Relaxed point defects in Zr3SiC (Cmcm)

Each is one defect in a periodic cell, named by the atoms that it adds and removes. Nearby atoms may have rearranged, and its site needn't be the most stable one. Unless it was free, the lattice is the bulk crystal's, which may come from another functional.

One interstitial He atom (C4HeSi4Zr12), relaxed in r2SCAN with the lattice free:
21
Lattice="6.9874 -0.001 0 5.2414 -5.6644 0 10.4812 -0.0015 -8.7801" pbc="T T T"
C 13.913 -0.037 -8.765
C 17.457 -0.035 -8.758
Zr 12.186 -1.577 -8.423
Zr 15.693 -1.509 -8.315
Zr 15.578 -4.931 -6.585
Zr 19.28 -4.949 -6.585
Si 17.424 -2.944 -6.585
Si 13.94 -2.835 -6.585
He 12.159 -0.518 -6.585
Zr 8.706 -1.508 -4.855
Zr 12.186 -1.577 -4.747
C 6.926 -0.036 -4.406
C 10.469 -0.034 -4.412
Zr 10.45 -4.209 -3.925
Zr 13.933 -4.21 -3.928
Si 8.699 -2.845 -2.207
Si 12.193 -2.846 -2.183
Zr 3.458 -0.708 -2.194
Zr 6.952 -0.709 -2.196
Zr 6.956 -4.209 -0.465
Zr 10.44 -4.209 -0.462
